Relaxed point defects in AlTi3N4 (Pm-3m)

Each is one defect in a periodic cell, named by the atoms that it adds and removes. Nearby atoms may have rearranged, and its site needn't be the most stable one. Unless it was free, the lattice is the bulk crystal's, which may come from another functional.

S in place of one N atom (Al9N35STi27), relaxed in r2SCAN:
72
Lattice="0 -4.2012 -8.4024 -8.4024 0 4.2012 -4.2012 8.4024 0" pbc="T T T"
Ti -4.186 -2.105 -6.316
N -2.174 -2.097 -6.299
N -4.213 -0.001 -6.305
Ti -2.112 0.014 -6.294
N -6.295 2.1 -6.303
Ti -4.201 2.102 -6.282
Ti -6.306 4.2 -6.307
N -4.209 4.189 -6.297
Ti -6.321 -2.089 -4.41
N -8.413 -2.102 -4.211
N -4.202 -2.096 -4.204
Ti -2.097 -2.099 -4.2
Al -8.401 -0.005 -4.18
N -6.302 0.013 -4.214
Al -4.205 -0.018 -4.202
N -2.096 -0.005 -4.193
Ti -10.493 2.087 -4.211
N -8.392 2.104 -4.193
Ti -6.292 2.11 -4.203
N -4.198 2.102 -4.2
Ti -2.104 2.095 -4.197
Al -12.58 4.201 -4.193
N -10.503 4.199 -4.196
Al -8.416 4.221 -4.183
N -6.299 4.21 -4.207
Al -4.191 4.223 -4.198
Ti -8.609 -2.121 -2.109
S -6.298 -2.099 -2.099
N -8.403 -0.002 -2.102
N -4.187 0.016 -2.102
Ti -2.089 0.005 -2.093
Ti -6.288 0.212 -2.122
N -10.498 2.026 -2.102
Ti -8.399 2.102 -2.099
Ti -4.193 2.103 -2.118
N -2.1 2.105 -2.096
N -6.3 2.179 -2.097
Ti -10.51 3.993 -2.077
N -8.395 4.207 -2.097
Ti -6.283 4.192 -2.106
N -4.182 4.206 -2.095
Ti -8.189 6.326 -2.089
N -6.221 6.301 -2.101
Ti -4.21 6.31 -2.084
Al -8.382 -0.015 -0.016
N -6.296 0.006 -0.003
Al -4.218 0.004 -0.006
N -2.097 0.002 0.001
N -8.406 2.102 -0.006
Ti -6.304 2.118 0.013
N -4.201 2.107 -0.014
Ti -2.098 2.084 -0.003
N -10.496 4.192 0.015
Al -8.397 4.21 -0.019
N -6.294 4.218 -0.002
Al -4.198 4.203 0.001
N -2.101 4.188 0.004
N -12.596 6.301 0.006
N -8.385 6.307 0.013
Ti -6.298 6.323 0.005
N -4.195 6.299 0.017
Ti -10.477 6.294 0.211
N -6.296 2.101 2.025
N -8.392 0.009 2.101
Ti -6.298 0.003 2.102
Ti -8.402 2.109 2.094
Ti -10.481 4.199 2.102
N -8.399 4.203 2.102
Ti -6.317 4.207 2.101
Ti -8.396 6.297 2.11
N -8.406 8.397 2.103
N -10.502 6.306 2.179
